Relaxed crystal structures

KLi4Eu2Sb4 (Immm), relaxed in r2SCAN:
{"group": "Immm", "cell": {"a": 4.647, "b": 7.795, "c": 15.843}, "sites": [["K", "2a", 0, 0, 0], ["Li", "8l", 0, 0.308, 0.3236], ["Eu", "4j", 0.5, 0, 0.3721], ["Sb", "4h", 0, 0.1796, 0.5], ["Sb", "4i", 0, 0, 0.2216]]}

KEuFe4As4 (P4/mmm), relaxed in r2SCAN:
{"group": "P4/mmm", "cell": {"a": 3.927, "c": 13.147}, "sites": [["Eu", "1a", 0, 0, 0], ["K", "1d", 0.5, 0.5, 0.5], ["Fe", "4i", 0, 0.5, 0.2353], ["As", "2g", 0, 0, 0.3422], ["As", "2h", 0.5, 0.5, 0.1249]]}

KEu2BiO (P4/mmm), relaxed in r2SCAN:
{"group": "P4/mmm", "cell": {"a": 5.056, "c": 5.175}, "sites": [["Bi", "1a", 0, 0, 0], ["O", "1d", 0.5, 0.5, 0.5], ["K", "1c", 0.5, 0.5, 0], ["Eu", "2e", 0, 0.5, 0.5]]}

KLi3Eu2P3 (P-6m2), relaxed in r2SCAN:
{"group": "P-6m2", "cell": {"a": 4.305, "c": 12.326}, "sites": [["K", "1b", 0, 0, 0.5], ["Eu", "2g", 0, 0, 0.1601], ["P", "1c", "1/3", "2/3", 0], ["Li", "1e", "2/3", "1/3", 0], ["P", "2i", "2/3", "1/3", 0.2915], ["Li", "2h", "1/3", "2/3", 0.3163]]}

KLi2SrAs2 (P-3m1), no spin, relaxed in r2SCAN:
{"group": "P-3m1", "cell": {"a": 4.589, "c": 8.385}, "sites": [["Sr", "1a", 0, 0, 0], ["K", "1b", 0, 0, 0.5], ["As", "2d", "1/3", "2/3", 0.2141], ["Li", "2d", "1/3", "2/3", 0.7706]]}

KLi2Eu2H6 (I4/mmm), relaxed in r2SCAN:
{"group": "I4/mmm", "cell": {"a": 3.863, "c": 20.278}, "sites": [["K", "2b", 0, 0, 0.5], ["Eu", "4e", 0, 0, 0.3166], ["Li", "4e", 0, 0, 0.1082], ["H", "8g", 0, 0.5, 0.0997], ["H", "4e", 0, 0, 0.1986]]}

KLi4Eu2P4 (Immm), relaxed in r2SCAN:
{"group": "Immm", "cell": {"a": 4.227, "b": 7.088, "c": 14.557}, "sites": [["K", "2a", 0, 0, 0], ["Li", "8l", 0, 0.3092, 0.3224], ["Eu", "4j", 0.5, 0, 0.3728], ["P", "4h", 0, 0.1564, 0.5], ["P", "4i", 0, 0, 0.223]]}

KEu2Mg4Ge4 (Immm), relaxed in r2SCAN:
{"group": "Immm", "cell": {"a": 4.475, "b": 7.674, "c": 15.412}, "sites": [["K", "2a", 0, 0, 0], ["Mg", "8l", 0, 0.3026, 0.3287], ["Eu", "4j", 0.5, 0, 0.3808], ["Ge", "4h", 0, 0.1649, 0.5], ["Ge", "4i", 0, 0, 0.2236]]}
